Relaxed structures from a DFT study of Ti on Si's site at the Si core of the basal 90° Shockley partial in SiC (P63mc)

They can include metastable forms and reference structures, such as a clean host or a free molecule. Learned potentials proposed many of the starting structures, and made any amorphous part.

The defect in the dipole's cell (C448Si447Ti, charge -2, net moment 1.9 μB), relaxed in r2SCAN:
896
Lattice="19.5527 -20.1928 -1.5565 17.7566 20.1928 1.5522 0 0 12.3107" pbc="T T T"
Si 8.975 -2.385 -0.185
C 8.891 -5.505 -0.063
C 17.581 -17.968 -0.013
Si 19.372 -17.343 -0.008
C 19.458 -15.449 -0.01
Si 15.941 -14.802 -0.011
Si 21.246 -14.824 -0.011
C 15.973 -12.909 -0.011
C 21.29 -12.919 -0.012
Si 14.208 -12.282 -0.012
Si 19.517 -12.289 -0.011
Si 24.858 -12.304 -0.02
C 14.206 -10.406 -0.012
C 19.523 -10.395 -0.011
C 24.869 -10.391 -0.015
Si 12.431 -9.796 -0.014
Si 17.745 -9.768 -0.011
Si 28.434 -9.753 -0.017
Si 23.087 -9.75 -0.012
C 12.412 -7.92 -0.019
C 17.721 -7.874 -0.01
C 23.078 -7.839 -0.01
C 28.447 -7.825 -0.01
Si 8.885 -7.355 -0.035
Si 14.172 -7.286 -0.012
Si 19.491 -7.24 -0.009
Si 24.862 -7.185 -0.01
Si 30.246 -7.213 -0.012
C 14.129 -5.408 -0.009
C 19.435 -5.35 -0.007
C 24.83 -5.277 -0.005
C 30.286 -5.315 -0.008
Si 10.645 -4.888 -0.019
Si 5.412 -4.811 -0.021
Si 15.874 -4.75 -0.006
Si 21.202 -4.702 -0.009
Si 32.1 -4.697 -0.006
Si 26.615 -4.574 0.042
C 10.653 -3.057 -0.009
C 5.494 -2.926 -0.019
C 15.771 -2.859 0.001
C 21.08 -2.807 -0.01
C 32.221 -2.796 0.004
Si 13.987 -2.255 0.003
Si 3.793 -2.235 0.011
Si 19.263 -2.197 -0.005
Si 24.65 -2.102 0.024
Si 30.434 -2.139 -0.038
C 13.78 -0.367 0.027
C 19.045 -0.311 -0.001
C 36.018 -0.307 -0.005
C 4.056 -0.345 0.071
Si 5.931 0.248 0.123
Si 11.986 0.23 0.071
C 26.5 -2.676 0.21
Si 27.141 0.538 0.358
Si 9.402 0.208 1.202
C 8.074 -3.028 1.363
Si 25.062 0.54 1.408
C 8.963 2.097 1.413
C 20.233 -17.98 1.533
C 22.123 -15.464 1.53
C 16.809 -15.435 1.527
Si 18.587 -14.813 1.527
Si 23.923 -14.847 1.522
C 13.327 -12.888 1.528
C 18.628 -12.913 1.527
C 23.96 -12.934 1.521
Si 16.861 -12.286 1.527
Si 22.184 -12.292 1.526
C 11.55 -10.415 1.527
C 16.862 -10.401 1.527
C 22.194 -10.39 1.527
C 27.542 -10.404 1.522
Si 9.774 -9.811 1.524
Si 15.086 -9.781 1.527
Si 20.412 -9.76 1.528
Si 25.763 -9.746 1.525
C 9.766 -7.945 1.511
C 15.063 -7.896 1.526
C 20.392 -7.86 1.53
C 25.765 -7.825 1.529
Si 11.531 -7.328 1.526
Si 16.825 -7.259 1.529
Si 22.17 -7.22 1.529
Si 27.553 -7.177 1.533
C 6.26 -5.457 1.515
C 11.509 -5.467 1.529
C 16.771 -5.373 1.532
C 22.117 -5.326 1.532
C 27.563 -5.264 1.546
Si 8.031 -4.877 1.457
Si 13.242 -4.789 1.53
Si 18.526 -4.726 1.532
Si 23.893 -4.662 1.531
Si 29.392 -4.658 1.528
C 2.896 -2.872 1.542
C 13.166 -2.898 1.541
C 18.407 -2.833 1.534
C 23.754 -2.771 1.542
C 29.463 -2.762 1.526
Si 6.375 -2.355 1.526
Si 11.396 -2.311 1.526
Si 16.607 -2.217 1.542
Si 21.93 -2.171 1.537
Si 33.145 -2.18 1.534
C 21.672 -0.289 1.537
C 33.371 -0.287 1.504
Si 19.882 0.329 1.544
Si 35.166 0.334 1.525
Si 29.924 0.38 1.519
C 19.713 2.223 1.544
Si 5.179 2.8 1.543
Si 10.746 2.759 1.516
Si 16.146 2.821 1.546
Si 21.459 2.867 1.542
Si 31.856 2.884 1.542
C 5.251 4.701 1.536
C 10.686 4.661 1.53
C 16.064 4.712 1.543
C 21.389 4.753 1.547
C 31.922 4.774 1.543
Si 7.056 5.311 1.51
Si 12.466 5.316 1.539
Si 17.834 5.355 1.543
Si 28.424 5.45 1.548
C 7.083 7.234 1.527
C 12.445 7.226 1.541
C 17.798 7.25 1.543
C 23.116 7.287 1.549
C 28.426 7.318 1.543
Si 10.655 7.856 1.538
Si 16.013 7.869 1.543
Si 21.34 7.888 1.545
Si 26.651 7.911 1.548
C 10.66 9.773 1.542
C 16.009 9.762 1.544
C 21.329 9.766 1.543
C 26.645 9.774 1.539
Si 14.231 10.4 1.544
Si 19.559 10.396 1.543
Si 24.869 10.382 1.54
C 24.868 12.25 1.535
C 14.257 12.304 1.547
C 19.575 12.286 1.544
Si 16.044 12.928 1.546
Si 21.35 12.899 1.542
C 16.105 14.82 1.549
C 21.394 14.78 1.543
Si 17.898 15.449 1.549
Si 27.651 -2.088 1.62
C 11.152 -0.422 1.592
C 1.348 -0.318 1.551
C 16.384 -0.332 1.559
Si 3.153 0.306 1.569
Si 14.565 0.284 1.583
C 3.354 2.196 1.551
C 14.375 2.177 1.55
C 30.081 2.279 1.557
C 24.899 2.396 1.552
Si 26.656 2.99 1.604
C 26.659 4.849 1.576
Si 23.142 5.408 1.554
C 18.017 17.343 1.556
Si 16.268 17.992 1.554
C 28.148 -0.234 1.732
C 6.745 -0.521 1.759
C 8.277 -0.526 2.473
Si 8.809 -2.356 2.906
Si 8.884 -7.342 3.046
C 8.88 -5.481 3.02
Si 10.619 -4.833 3.049
Si 24.68 -2.117 3.045
C 30.822 -0.255 3.015
C 24.397 -0.232 3.007
Si 7.938 2.724 2.972
C 7.955 4.645 3.027
C 17.576 -17.967 3.066
Si 19.367 -17.343 3.068
C 19.456 -15.448 3.068
Si 15.952 -14.789 3.067
Si 21.244 -14.822 3.067
C 15.98 -12.901 3.067
C 21.289 -12.918 3.065
Si 14.211 -12.284 3.069
Si 19.516 -12.289 3.066
Si 24.859 -12.307 3.058
C 14.208 -10.409 3.067
C 19.522 -10.395 3.067
C 24.87 -10.394 3.064
Si 12.433 -9.8 3.065
Si 17.744 -9.769 3.067
Si 23.087 -9.751 3.066
Si 28.435 -9.756 3.063
C 12.418 -7.93 3.06
C 17.719 -7.876 3.068
C 23.078 -7.84 3.068
C 28.446 -7.83 3.072
Si 14.174 -7.287 3.063
Si 19.49 -7.241 3.069
Si 24.862 -7.19 3.067
Si 30.24 -7.206 3.074
C 14.132 -5.409 3.064
C 19.432 -5.352 3.071
C 24.833 -5.281 3.068
C 30.271 -5.293 3.083
Si 5.413 -4.817 3.064
Si 15.873 -4.748 3.071
Si 21.198 -4.705 3.07
Si 32.096 -4.701 3.073
Si 26.629 -4.611 3.076
C 5.5 -2.941 3.073
C 10.576 -2.938 3.056
C 15.767 -2.855 3.078
C 21.068 -2.814 3.074
C 32.195 -2.808 3.078
C 26.574 -2.685 3.102
Si 3.79 -2.245 3.081
Si 13.978 -2.249 3.085
Si 19.257 -2.199 3.076
Si 30.419 -2.118 3.064
C 13.694 -0.367 3.14
C 3.975 -0.35 3.111
C 19.034 -0.314 3.075
C 36.008 -0.305 3.077
Si 5.764 0.245 3.146
Si 0.507 0.323 3.095
Si 17.238 0.31 3.087
Si 22.545 0.36 3.052
Si 32.565 0.354 3.051
C 6.067 2.134 3.067
C 11.656 2.12 3.086
C 17.061 2.204 3.083
C 22.345 2.25 3.083
C 32.711 2.25 3.077
Si 2.486 2.831 3.093
Si 13.446 2.782 3.09
Si 18.817 2.844 3.08
Si 24.064 2.932 3.102
Si 34.487 2.866 3.077
Si 29.275 2.989 3.092
C 13.374 4.681 3.08
C 18.735 4.731 3.081
C 24.024 4.805 3.103
C 29.299 4.846 3.083
Si 9.757 5.28 3.065
Si 15.154 5.334 3.082
Si 20.496 5.375 3.083
Si 25.78 5.444 3.108
Si 31.071 5.428 3.082
C 9.761 7.209 3.075
C 15.123 7.237 3.082
C 20.461 7.264 3.083
C 25.768 7.312 3.092
Si 7.981 7.868 3.069
Si 13.334 7.859 3.082
Si 18.682 7.878 3.082
Si 23.993 7.904 3.087
Si 29.312 7.912 3.082
C 13.335 9.763 3.083
C 18.674 9.764 3.082
C 23.984 9.771 3.08
Si 11.556 10.416 3.083
Si 16.9 10.398 3.082
Si 22.212 10.391 3.081
C 11.577 12.333 3.089
C 16.924 12.295 3.084
C 22.219 12.27 3.08
Si 13.373 12.946 3.086
Si 18.703 12.918 3.084
Si 23.993 12.868 3.073
C 13.428 14.842 3.09
C 18.761 14.806 3.087
Si 20.544 15.428 3.084
Si 15.233 15.464 3.09
C 15.353 17.36 3.096
Si 18.918 17.981 3.095
Si 11.816 0.22 3.187
C 27.521 2.378 3.151
Si 27.873 0.563 3.44
Si 8.336 0.217 4.295
C 8.059 -3.007 4.496
Si 29.969 0.53 4.473
C 8.792 2.083 4.503
C 20.232 -17.978 4.607
Si 22.038 -17.356 4.611
C 22.122 -15.461 4.604
C 16.807 -15.438 4.607
Si 18.587 -14.812 4.608
Si 23.921 -14.848 4.597
C 13.324 -12.895 4.607
C 18.628 -12.914 4.606
C 23.96 -12.935 4.597
Si 16.861 -12.286 4.607
Si 22.184 -12.293 4.603
C 11.551 -10.415 4.604
C 16.861 -10.4 4.607
C 22.194 -10.391 4.605
C 27.541 -10.407 4.599
Si 9.775 -9.812 4.599
Si 15.086 -9.779 4.605
Si 20.412 -9.76 4.606
Si 25.763 -9.747 4.603
C 9.767 -7.948 4.584
C 15.062 -7.894 4.604
C 20.393 -7.859 4.607
C 25.763 -7.825 4.607
Si 11.529 -7.326 4.59
Si 16.824 -7.259 4.607
Si 22.172 -7.218 4.607
Si 27.549 -7.175 4.612
C 6.261 -5.463 4.597
C 11.508 -5.461 4.582
C 16.769 -5.373 4.609
C 22.124 -5.322 4.608
C 27.54 -5.246 4.623
Si 8.023 -4.867 4.556
Si 13.248 -4.8 4.604
Si 18.524 -4.727 4.61
Si 23.905 -4.662 4.607
Si 29.345 -4.606 4.608
C 2.9 -2.866 4.621
C 13.181 -2.92 4.613
C 18.402 -2.834 4.613
C 23.801 -2.761 4.6
C 29.347 -2.635 4.604
Si 11.415 -2.364 4.626
Si 6.378 -2.296 4.609
Si 16.606 -2.218 4.617
Si 21.944 -2.171 4.603
Si 33.135 -2.179 4.608
C 1.365 -0.318 4.642
C 16.396 -0.332 4.624
C 21.682 -0.291 4.582
C 33.365 -0.287 4.607
Si 14.589 0.286 4.641
Si 19.884 0.328 4.603
Si 35.162 0.335 4.618
Si 25.114 0.389 4.603
C 3.368 2.191 4.635
C 14.39 2.18 4.623
C 19.711 2.222 4.617
C 24.95 2.289 4.633
C 30.139 2.384 4.622
Si 10.676 2.686 4.598
Si 5.199 2.786 4.63
Si 16.153 2.824 4.621
Si 21.455 2.866 4.618
Si 31.891 2.928 4.619
C 10.653 4.621 4.611
C 5.258 4.691 4.616
C 16.068 4.713 4.62
C 21.387 4.753 4.622
C 26.659 4.834 4.65
C 31.941 4.803 4.619
Si 7.063 5.298 4.587
Si 12.449 5.296 4.617
Si 17.836 5.356 4.62
Si 23.137 5.418 4.628
Si 28.426 5.44 4.632
C 7.085 7.226 4.604
C 12.437 7.214 4.618
C 17.799 7.251 4.621
C 23.112 7.293 4.625
C 28.426 7.311 4.624
Si 10.653 7.855 4.615
Si 16.014 7.869 4.62
Si 21.338 7.891 4.622
Si 26.652 7.911 4.627
C 10.66 9.771 4.619
C 16.01 9.763 4.621
C 21.328 9.768 4.62
C 26.645 9.773 4.616
Si 14.232 10.402 4.621
Si 19.558 10.396 4.621
Si 24.87 10.384 4.617
C 14.259 12.306 4.624
C 19.575 12.285 4.622
C 24.869 12.254 4.612
Si 16.046 12.928 4.624
Si 21.349 12.898 4.62
C 16.107 14.82 4.627
C 21.394 14.778 4.621
Si 17.899 15.451 4.627
C 18.017 17.347 4.635
Si 16.267 17.993 4.632
Si 27.381 -2.06 4.672
C 6.593 -0.401 4.688
Si 3.18 0.302 4.666
Si 26.665 2.971 4.678
C 11.022 -0.535 4.836
C 26.889 -0.225 4.8
C 9.481 -0.554 5.513
Si 8.975 -2.385 5.971
C 17.581 -17.968 6.142
Si 19.371 -17.343 6.148
C 19.458 -15.449 6.145
Si 15.941 -14.802 6.145
Si 21.246 -14.824 6.144
C 15.973 -12.909 6.145
C 21.29 -12.919 6.143
Si 14.208 -12.283 6.145
Si 19.517 -12.29 6.144
Si 24.858 -12.306 6.136
C 14.206 -10.406 6.143
C 19.523 -10.396 6.145
C 24.868 -10.394 6.141
Si 12.431 -9.796 6.142
Si 17.745 -9.768 6.145
Si 23.087 -9.751 6.144
Si 28.435 -9.758 6.139
C 12.412 -7.921 6.137
C 17.72 -7.875 6.145
C 23.077 -7.841 6.146
C 28.447 -7.833 6.145
Si 8.885 -7.355 6.121
Si 14.171 -7.286 6.144
Si 19.49 -7.241 6.146
Si 24.861 -7.19 6.148
Si 30.24 -7.207 6.137
C 8.891 -5.505 6.092
C 14.129 -5.409 6.147
C 19.433 -5.351 6.148
C 30.27 -5.294 6.132
Si 10.645 -4.888 6.136
Si 5.412 -4.811 6.134
Si 15.873 -4.75 6.149
Si 21.199 -4.703 6.147
Si 32.09 -4.694 6.142
C 10.653 -3.057 6.146
C 5.495 -2.926 6.137
C 21.073 -2.809 6.142
C 32.177 -2.79 6.137
Si 19.258 -2.198 6.149
Si 30.383 -2.115 6.129
C 24.226 -0.256 6.106
C 36.017 -0.307 6.149
C 30.645 -0.223 6.083
Si 22.482 0.352 6.131
Si 32.498 0.365 6.127
C 11.682 2.122 6.142
Si 7.947 2.725 6.091
C 7.957 4.648 6.126
Si 9.757 5.285 6.145
Si 7.981 7.867 6.147
C 24.83 -5.28 6.153
Si 26.626 -4.613 6.183
C 15.77 -2.859 6.157
C 26.567 -2.684 6.223
Si 13.986 -2.255 6.159
Si 3.795 -2.235 6.166
Si 24.639 -2.114 6.168
C 13.779 -0.367 6.183
C 4.056 -0.344 6.227
C 19.044 -0.312 6.152
Si 11.985 0.23 6.227
Si 0.501 0.324 6.167
Si 17.233 0.31 6.166
C 6.098 2.143 6.184
C 17.059 2.203 6.162
C 22.337 2.249 6.152
C 32.698 2.251 6.156
C 27.507 2.357 6.229
Si 13.458 2.794 6.153
Si 18.817 2.841 6.158
Si 24.06 2.936 6.156
Si 29.266 2.937 6.179
Si 34.481 2.862 6.158
C 13.379 4.687 6.156
C 18.735 4.729 6.159
C 24.022 4.807 6.159
C 29.292 4.814 6.17
Si 15.156 5.337 6.157
Si 20.496 5.373 6.16
Si 25.78 5.441 6.182
Si 31.064 5.416 6.161
C 9.762 7.211 6.152
C 15.124 7.238 6.158
C 20.461 7.263 6.161
C 25.768 7.31 6.167
Si 13.334 7.858 6.156
Si 18.682 7.878 6.16
Si 23.993 7.903 6.163
Si 29.312 7.913 6.161
C 13.336 9.761 6.158
C 18.674 9.764 6.16
C 23.985 9.771 6.157
Si 11.557 10.413 6.158
Si 16.9 10.397 6.16
Si 22.212 10.39 6.159
C 11.58 12.328 6.161
C 16.925 12.294 6.162
C 22.22 12.27 6.158
Si 13.374 12.946 6.163
Si 18.704 12.918 6.161
Si 23.993 12.865 6.153
C 13.428 14.842 6.166
C 18.762 14.806 6.164
Si 20.545 15.431 6.163
Si 15.233 15.464 6.165
C 15.346 17.36 6.169
Si 18.923 17.981 6.175
Si 5.931 0.248 6.279
Si 27.165 0.538 6.533
Si 9.401 0.208 7.357
C 8.074 -3.028 7.518
Si 8.031 -4.877 7.613
Si 25.068 0.54 7.567
C 8.963 2.097 7.569
C 20.233 -17.98 7.689
C 22.123 -15.464 7.685
C 16.808 -15.436 7.683
Si 18.587 -14.813 7.683
Si 23.923 -14.847 7.678
C 13.326 -12.89 7.684
C 18.628 -12.914 7.683
C 23.96 -12.934 7.677
Si 16.86 -12.287 7.683
Si 22.184 -12.293 7.681
C 11.55 -10.415 7.682
C 16.861 -10.401 7.683
C 22.194 -10.391 7.682
C 27.542 -10.405 7.678
Si 9.774 -9.811 7.679
Si 15.086 -9.781 7.683
Si 20.411 -9.761 7.684
Si 25.763 -9.748 7.68
C 9.766 -7.945 7.667
C 15.063 -7.897 7.681
C 20.391 -7.861 7.685
C 25.764 -7.828 7.685
Si 11.53 -7.329 7.681
Si 16.825 -7.259 7.684
Si 22.169 -7.221 7.685
Si 27.554 -7.182 7.689
C 6.26 -5.457 7.671
C 11.509 -5.467 7.684
C 16.771 -5.373 7.687
C 22.116 -5.328 7.686
C 27.563 -5.271 7.697
Si 13.242 -4.789 7.685
Si 18.526 -4.726 7.687
Si 23.891 -4.665 7.69
Si 29.394 -4.662 7.689
C 2.896 -2.872 7.696
C 13.166 -2.898 7.697
C 18.407 -2.833 7.69
C 23.75 -2.773 7.683
C 29.468 -2.767 7.691
Si 6.375 -2.356 7.682
Si 11.396 -2.311 7.682
Si 16.607 -2.217 7.697
Si 21.928 -2.172 7.683
Si 33.145 -2.18 7.674
Si 27.659 -2.096 7.74
C 11.152 -0.422 7.748
C 1.348 -0.318 7.706
C 16.384 -0.332 7.714
C 21.675 -0.289 7.683
C 33.368 -0.286 7.656
Si 3.153 0.306 7.724
Si 14.565 0.284 7.739
Si 19.883 0.329 7.694
Si 35.164 0.334 7.679
Si 29.921 0.38 7.688
C 3.354 2.196 7.707
C 14.375 2.177 7.705
C 19.714 2.222 7.696
C 30.081 2.278 7.716
C 24.9 2.395 7.709
Si 5.179 2.8 7.698
Si 10.746 2.759 7.672
Si 16.146 2.821 7.701
Si 21.459 2.866 7.694
Si 31.855 2.883 7.701
C 5.251 4.701 7.692
C 10.686 4.661 7.686
C 16.064 4.712 7.698
C 21.39 4.753 7.699
C 26.66 4.847 7.729
C 31.921 4.773 7.699
Si 7.056 5.311 7.665
Si 12.466 5.316 7.694
Si 17.834 5.355 7.698
Si 23.142 5.408 7.705
Si 28.425 5.448 7.706
C 7.083 7.234 7.682
C 12.446 7.225 7.696
C 17.798 7.25 7.698
C 23.116 7.287 7.701
C 28.426 7.317 7.699
Si 10.656 7.854 7.692
Si 16.013 7.868 7.698
Si 21.34 7.888 7.699
Si 26.651 7.911 7.704
C 10.66 9.77 7.696
C 16.01 9.762 7.699
C 21.329 9.766 7.698
C 26.645 9.774 7.694
Si 14.232 10.399 7.698
Si 19.559 10.396 7.699
Si 24.869 10.382 7.695
C 24.868 12.25 7.69
C 14.259 12.303 7.699
C 19.576 12.286 7.7
Si 16.045 12.927 7.7
Si 21.35 12.899 7.697
C 16.107 14.819 7.701
C 21.395 14.78 7.698
Si 17.899 15.449 7.703
C 18.018 17.343 7.708
Si 16.27 17.993 7.704
Si 26.658 2.987 7.763
C 6.745 -0.521 7.915
C 28.151 -0.243 7.891
C 8.277 -0.526 8.629
C 26.496 -2.712 9.103
Si 8.809 -2.356 9.061
Si 7.938 2.724 9.127
C 17.577 -17.968 9.222
Si 19.367 -17.343 9.224
C 19.456 -15.449 9.223
Si 15.949 -14.792 9.223
Si 21.244 -14.823 9.222
C 15.979 -12.903 9.223
C 21.289 -12.918 9.22
Si 14.21 -12.285 9.224
Si 19.516 -12.289 9.222
Si 24.86 -12.306 9.214
C 14.208 -10.409 9.222
C 19.522 -10.395 9.223
C 24.87 -10.393 9.22
Si 12.433 -9.8 9.22
Si 17.744 -9.769 9.223
Si 23.087 -9.752 9.222
Si 28.434 -9.753 9.22
C 12.418 -7.931 9.215
C 17.72 -7.875 9.223
C 23.077 -7.842 9.224
C 28.447 -7.826 9.229
Si 8.884 -7.342 9.201
Si 14.174 -7.287 9.219
Si 19.49 -7.241 9.224
Si 24.86 -7.191 9.224
Si 30.247 -7.215 9.223
C 8.88 -5.481 9.175
C 14.132 -5.409 9.22
C 19.433 -5.351 9.226
C 24.827 -5.289 9.225
C 30.289 -5.318 9.223
Si 5.412 -4.817 9.22
Si 10.619 -4.833 9.205
Si 15.874 -4.748 9.226
Si 21.199 -4.704 9.226
Si 32.108 -4.704 9.221
Si 26.613 -4.597 9.213
C 5.5 -2.941 9.228
C 10.576 -2.938 9.212
C 15.768 -2.855 9.234
C 21.074 -2.812 9.227
C 32.242 -2.815 9.209
Si 3.789 -2.245 9.236
Si 13.978 -2.249 9.241
Si 19.26 -2.198 9.23
Si 24.679 -2.111 9.188
Si 30.472 -2.145 9.231
C 19.036 -0.314 9.228
C 30.822 -0.267 9.175
C 36.007 -0.305 9.23
C 24.378 -0.224 9.155
Si 0.507 0.323 9.249
Si 17.24 0.31 9.241
Si 22.539 0.363 9.201
Si 32.562 0.351 9.209
C 6.066 2.134 9.223
C 11.656 2.12 9.242
C 17.062 2.204 9.237
C 32.71 2.248 9.233
C 22.338 2.253 9.235
Si 2.486 2.831 9.248
Si 13.446 2.782 9.245
Si 18.817 2.843 9.234
Si 34.485 2.865 9.233
C 7.955 4.645 9.182
C 13.374 4.681 9.236
C 18.736 4.731 9.236
C 29.298 4.839 9.24
Si 9.757 5.28 9.22
Si 15.154 5.334 9.238
Si 20.496 5.374 9.237
Si 31.069 5.424 9.239
C 9.761 7.209 9.23
C 15.123 7.237 9.237
C 20.462 7.264 9.238
C 25.768 7.311 9.247
Si 7.981 7.867 9.225
Si 13.334 7.859 9.237
Si 18.683 7.878 9.237
Si 23.993 7.903 9.241
Si 29.311 7.911 9.238
C 13.336 9.763 9.237
C 18.674 9.764 9.237
C 23.984 9.77 9.235
Si 11.556 10.416 9.234
Si 16.9 10.398 9.238
Si 22.212 10.391 9.236
C 11.578 12.332 9.234
C 16.924 12.295 9.239
C 22.219 12.27 9.235
Si 13.373 12.946 9.235
Si 18.703 12.918 9.239
Si 23.993 12.868 9.229
C 13.428 14.841 9.233
C 18.76 14.806 9.241
Si 20.543 15.428 9.239
Si 15.233 15.464 9.238
C 15.354 17.36 9.235
Si 18.918 17.981 9.249
C 13.694 -0.367 9.296
C 3.974 -0.35 9.266
Si 5.763 0.245 9.301
Si 11.816 0.22 9.342
C 27.517 2.367 9.302
Si 24.054 2.942 9.255
Si 29.267 2.977 9.252
C 24.021 4.813 9.252
Si 25.779 5.442 9.263
Si 27.846 0.529 9.632
Si 8.336 0.217 10.451
Si 29.947 0.497 10.634
C 9.767 -7.948 10.739
Si 11.529 -7.326 10.745
C 11.508 -5.461 10.738
Si 8.023 -4.868 10.711
C 8.059 -3.007 10.651
C 29.577 -2.749 10.75
C 21.678 -0.287 10.736
C 8.792 2.084 10.658
Si 7.063 5.298 10.743
C 20.232 -17.978 10.763
Si 22.038 -17.356 10.767
C 22.122 -15.461 10.759
C 16.807 -15.439 10.762
Si 18.587 -14.813 10.763
Si 23.921 -14.848 10.752
C 13.324 -12.896 10.763
C 18.628 -12.914 10.761
C 23.96 -12.934 10.753
Si 16.86 -12.286 10.762
Si 22.184 -12.293 10.758
C 11.55 -10.415 10.759
C 16.861 -10.4 10.762
C 22.194 -10.391 10.761
C 27.542 -10.405 10.755
Si 9.775 -9.812 10.754
Si 15.086 -9.779 10.76
Si 20.412 -9.76 10.761
Si 25.765 -9.743 10.758
C 15.062 -7.894 10.76
C 20.394 -7.858 10.763
C 25.768 -7.818 10.763
Si 16.824 -7.258 10.762
Si 22.172 -7.217 10.763
Si 27.552 -7.152 10.768
C 6.26 -5.463 10.752
C 16.77 -5.373 10.765
C 22.125 -5.32 10.764
C 27.555 -5.201 10.777
Si 13.248 -4.8 10.759
Si 18.526 -4.726 10.766
Si 23.907 -4.657 10.762
Si 29.41 -4.619 10.761
C 2.898 -2.866 10.776
C 13.181 -2.92 10.769
C 18.407 -2.833 10.769
C 23.809 -2.756 10.756
Si 11.415 -2.364 10.781
Si 6.378 -2.296 10.764
Si 16.609 -2.218 10.773
Si 21.952 -2.168 10.759
Si 33.149 -2.185 10.763
Ti 27.487 -2.11 10.798
C 6.593 -0.401 10.843
C 1.363 -0.318 10.797
C 16.398 -0.332 10.779
C 33.369 -0.29 10.762
Si 3.179 0.301 10.822
Si 14.59 0.286 10.796
Si 19.883 0.328 10.758
Si 35.163 0.334 10.773
Si 25.063 0.426 10.763
C 3.368 2.19 10.79
C 14.391 2.18 10.779
C 19.709 2.222 10.772
C 24.919 2.32 10.787
C 30.133 2.365 10.78
Si 10.676 2.686 10.753
Si 5.199 2.786 10.785
Si 16.154 2.824 10.776
Si 21.452 2.867 10.773
Si 31.884 2.92 10.775
Si 26.655 2.96 10.829
C 10.653 4.621 10.766
C 5.258 4.691 10.771
C 16.068 4.713 10.775
C 21.387 4.754 10.777
C 26.656 4.83 10.805
C 31.939 4.798 10.775
Si 12.449 5.296 10.772
Si 17.837 5.356 10.775
Si 23.135 5.42 10.783
Si 28.423 5.437 10.787
C 7.085 7.226 10.76
C 12.438 7.215 10.773
C 17.799 7.251 10.776
C 23.112 7.295 10.78
C 28.425 7.31 10.779
Si 10.654 7.856 10.77
Si 16.014 7.869 10.775
Si 21.338 7.891 10.777
Si 26.652 7.91 10.782
C 10.66 9.773 10.773
C 16.01 9.763 10.776
C 21.328 9.768 10.775
C 26.644 9.772 10.772
Si 14.232 10.402 10.775
Si 19.558 10.397 10.776
Si 24.87 10.383 10.773
C 14.257 12.307 10.777
C 19.574 12.286 10.777
C 24.869 12.254 10.767
Si 16.044 12.929 10.778
Si 21.349 12.898 10.775
C 16.105 14.821 10.779
C 21.393 14.778 10.776
Si 17.898 15.451 10.781
C 18.016 17.347 10.787
Si 16.265 17.993 10.782
C 11.023 -0.535 10.991
C 26.778 -0.142 10.961
C 9.481 -0.554 11.668
C 30.656 -0.237 12.239
Si 7.947 2.725 12.247
C 24.2 -0.247 12.271
Si 0.501 0.324 12.323
Si 17.235 0.31 12.322
Si 22.469 0.355 12.292
Si 32.5 0.36 12.281
C 6.098 2.143 12.339
C 11.682 2.122 12.297
C 17.059 2.203 12.318
C 32.699 2.248 12.311
C 22.328 2.253 12.311
Si 13.459 2.795 12.309
Si 18.817 2.841 12.315
Si 24.048 2.946 12.313
Si 29.261 2.934 12.33
Si 34.481 2.86 12.313
C 7.958 4.648 12.281
C 13.379 4.688 12.311
C 18.736 4.73 12.315
C 24.018 4.814 12.319
C 29.292 4.813 12.324
Si 9.758 5.286 12.3
Si 15.157 5.337 12.312
Si 20.497 5.373 12.317
Si 25.779 5.44 12.336
Si 31.062 5.414 12.315
C 9.762 7.213 12.307
C 15.125 7.238 12.313
C 20.462 7.263 12.317
C 25.768 7.309 12.323
Si 7.981 7.868 12.302
Si 13.335 7.858 12.311
Si 18.682 7.878 12.316
Si 23.993 7.903 12.319
Si 29.311 7.912 12.315
C 13.337 9.761 12.313
C 18.673 9.764 12.315
C 23.984 9.77 12.313
Si 11.558 10.413 12.313
Si 16.9 10.398 12.315
Si 22.212 10.39 12.314
C 11.582 12.324 12.317
C 16.923 12.295 12.317
C 22.219 12.27 12.313
Si 13.374 12.945 12.318
Si 18.702 12.919 12.316
Si 23.993 12.865 12.308
C 13.431 14.841 12.321
C 18.76 14.807 12.319
Si 20.543 15.431 12.318
Si 15.235 15.463 12.321
C 15.357 17.359 12.324
Si 18.92 17.981 12.33
C 27.504 2.361 12.39
